Relaxed structures: R-3m RbSmS2(10-14) on F-43m InP(110)

2 cells of RbSmS2(10-14) on 3 of InP(110), with [1-210] along [1-10]; the film is strained by +0.6% and −1.9% in the plane and +0.7% along its normal. The learned potential PET-MAD placed the film on the substrate, for up to three pairs of terminations. DFT then relaxed up to 6 Å on each side of the interface, with the rest of the substrate held and the rest of the film rigid, and the same atoms of each slab alone.

The interface (33 In, 33 P, 12 Rb, 24 S and 12 Sm atoms), relaxed in r2SCAN+rVV10:
114
Lattice="4.162 0 0 0 17.658 0 0 0 53.76" pbc="T T F"
P 2.079 4.235 7.342
P 2.079 10.121 7.342
P 2.079 16.007 7.342
In 4.16 5.468 8.003
In 4.16 11.354 8.003
In 4.16 17.24 8.003
In 2.084 2.93 9.562
In 2.084 8.816 9.562
In 2.084 14.702 9.562
P 0.002 1.466 9.662
P 0.002 7.352 9.662
P 0.002 13.238 9.662
P 2.082 4.383 11.696
P 2.082 10.269 11.696
P 2.082 16.155 11.696
In 0.002 5.865 11.756
In 0.002 11.752 11.756
In 0.002 17.637 11.756
P 0 1.472 13.802
In 2.081 2.943 13.802
P 0 7.357 13.802
In 2.081 8.829 13.802
P 0 13.243 13.802
In 2.081 14.715 13.802
In 0 0 15.883
P 2.081 4.415 15.883
In 0 5.886 15.883
P 2.081 10.3 15.883
In 0 11.772 15.883
P 2.081 16.186 15.883
P 0 1.472 17.964
In 2.081 2.943 17.964
P 0 7.357 17.964
In 2.081 8.829 17.964
P 0 13.243 17.964
In 2.081 14.715 17.964
In 0 0 20.045
P 2.081 4.415 20.045
In 0 5.886 20.045
P 2.081 10.3 20.045
In 0 11.772 20.045
P 2.081 16.186 20.045
P 0 1.472 22.126
In 2.081 2.943 22.126
P 0 7.357 22.126
In 2.081 8.829 22.126
P 0 13.243 22.126
In 2.081 14.715 22.126
In 4.159 11.699 24.099
P 2.079 16.308 24.14
In 4.16 5.841 24.214
P 2.079 10.286 24.156
In 4.16 0.124 24.322
P 2.079 4.332 24.299
P 4.159 13.28 26.054
In 2.077 14.687 26.054
P 4.16 7.433 26.218
In 2.079 8.868 26.26
In 2.075 2.973 26.526
P 4.156 1.412 26.615
In 0.004 11.591 27.869
In 4.151 6.019 28.303
P 2.085 10.311 28.339
P 2.071 15.667 28.334
In 4.152 17.055 28.358
P 2.07 4.557 28.545
S 4.147 7.485 30.497
Rb 2.067 1.741 30.715
S 4.148 16.893 31.034
Sm 2.066 5.722 31.248
Sm 2.065 14.911 31.201
Rb 2.035 10.194 31.397
S 4.146 13.008 31.358
S 4.148 3.947 31.636
S 2.065 6.095 34.019
S 2.065 14.907 34.004
Sm 4.146 13.02 34.228
Rb 4.146 17.509 34.219
Sm 4.146 4.14 34.321
Rb 4.146 8.575 34.262
S 2.065 2.3 34.521
S 2.065 11.132 34.478
S 4.147 4.136 37.107
S 4.147 12.966 37.107
Sm 2.065 2.343 37.306
Rb 2.065 6.755 37.309
Sm 2.065 11.172 37.306
Rb 2.065 15.584 37.309
S 4.145 0.546 37.513
S 4.145 9.375 37.513
S 2.066 2.272 40.165
S 2.066 11.101 40.165
Sm 4.146 0.478 40.364
Rb 4.146 4.891 40.367
Sm 4.146 9.307 40.364
Rb 4.146 13.72 40.367
S 2.064 7.51 40.571
S 2.064 16.339 40.571
S 4.147 0.521 43.143
S 4.147 9.35 43.143
Rb 2.067 3.051 43.363
Sm 2.065 7.549 43.352
Rb 2.067 11.88 43.363
Sm 2.065 16.378 43.352
S 4.144 5.663 43.472
S 4.144 14.492 43.472
Sm 4.144 5.569 46.099
S 2.066 7.463 46.096
Sm 4.144 14.399 46.099
S 2.066 16.292 46.096
S 2.065 3.885 46.535
S 2.065 12.714 46.535
Rb 4.15 1.224 46.574
Rb 4.15 10.053 46.574

The strained slab of R-3m RbSmS2(10-14) alone (12 Rb, 24 S and 12 Sm atoms), relaxed in r2SCAN+rVV10:
48
Lattice="4.162 0 0 0 17.658 0 0 0 28.8" pbc="T T F"
Rb 2.064 1.745 6.565
S 4.145 7.978 6.615
Rb 2.064 10.574 6.565
S 4.145 16.807 6.615
S 4.145 4.297 7.021
Sm 2.064 6.23 7.021
S 4.145 13.126 7.021
Sm 2.064 15.059 7.021
S 2.063 6.14 9.706
S 2.063 14.969 9.706
Sm 4.144 4.204 9.819
Rb 4.145 8.703 9.838
Sm 4.144 13.033 9.819
Rb 4.145 17.532 9.838
S 2.063 2.363 10.02
S 2.063 11.192 10.02
S 4.145 4.223 12.669
S 4.145 13.052 12.669
Sm 2.063 2.429 12.868
Rb 2.063 6.841 12.871
Sm 2.063 11.258 12.868
Rb 2.063 15.67 12.871
S 4.144 0.632 13.075
S 4.144 9.461 13.075
S 2.064 2.358 15.727
S 2.064 11.187 15.727
Sm 4.144 0.564 15.926
Rb 4.144 4.977 15.929
Sm 4.144 9.393 15.926
Rb 4.144 13.806 15.929
S 2.062 7.596 16.133
S 2.062 16.425 16.133
S 4.145 0.607 18.705
S 4.145 9.436 18.705
Rb 2.065 3.137 18.924
Sm 2.063 7.635 18.914
Rb 2.065 11.966 18.924
Sm 2.063 16.464 18.914
S 4.143 5.749 19.034
S 4.143 14.578 19.034
Sm 4.142 5.656 21.661
S 2.064 7.549 21.658
Sm 4.142 14.485 21.661
S 2.064 16.378 21.658
Rb 4.148 1.31 22.136
S 2.063 3.971 22.097
Rb 4.148 10.139 22.136
S 2.063 12.8 22.097
